Relaxed structures: SbI3 on BiTeBr

In the stack, the two sheets are strained by up to about 3% to share a cell.

The stack (Bi13Br13I24Sb8Te13), relaxed in r2SCAN+rVV10:
71
Lattice="15.1587 0 0 7.5794 13.1279 0 0 0 24.7152" pbc="T T F"
Te 2.33 0.675 6.964
Te 13.409 1.678 6.963
Te 9.328 2.691 6.965
Te 5.249 3.705 6.964
Te 16.326 4.71 6.961
Te 12.243 5.718 6.962
Te 8.166 6.733 6.965
Te 19.245 7.743 6.962
Te 15.157 8.753 6.959
Te 11.075 9.763 6.963
Te 6.999 10.772 6.964
Te 18.074 11.783 6.962
Te 13.989 12.795 6.963
Bi 2.914 3.027 8.75
Bi 13.99 4.037 8.746
Bi 16.909 7.068 8.737
Bi 12.824 8.08 8.742
Bi 19.826 10.099 8.748
Bi 15.742 11.11 8.743
Bi 0 -0.001 8.755
Bi 11.079 1.01 8.752
Bi 6.995 2.021 8.754
Bi 9.91 5.047 8.753
Bi 5.833 6.059 8.751
Bi 8.745 9.09 8.753
Bi 11.66 12.12 8.751
Br 8.735 0.336 10.632
Br 4.667 1.347 10.629
Br 15.755 2.357 10.626
Br 11.669 3.361 10.626
Br 7.583 4.379 10.632
Br 3.507 5.4 10.613
Br 14.581 6.387 10.587
Br 10.496 7.394 10.627
Br 6.409 8.424 10.626
Br 17.481 9.433 10.59
Br 13.397 10.425 10.6
Br 9.327 11.442 10.636
Br 20.403 12.458 10.631
I 2.919 0.169 14.177
I 10.505 0.169 14.178
I 6.582 2.431 14.175
I 14.152 2.432 14.181
I 2.785 4.464 14.192
I 10.365 4.478 14.18
I 6.714 6.727 14.179
I 14.281 6.744 14.225
I 10.375 9.004 14.18
I 17.965 8.983 14.223
I 6.587 11.031 14.174
I 14.178 11.048 14.213
Sb 4.102 2.355 15.933
Sb 11.68 2.358 15.932
Sb 7.89 4.545 15.93
Sb 15.47 4.542 15.944
Sb 7.887 8.924 15.93
Sb 15.467 8.924 15.947
Sb 11.674 11.111 15.934
Sb 19.258 11.113 15.936
I 5.28 0.171 17.686
I 12.86 0.174 17.685
I 1.614 2.429 17.686
I 9.193 2.429 17.686
I 5.402 4.473 17.684
I 12.981 4.473 17.687
I 9.069 6.733 17.684
I 16.65 6.729 17.689
I 5.408 8.994 17.686
I 12.981 8.995 17.688
I 9.193 11.037 17.684
I 16.779 11.042 17.689
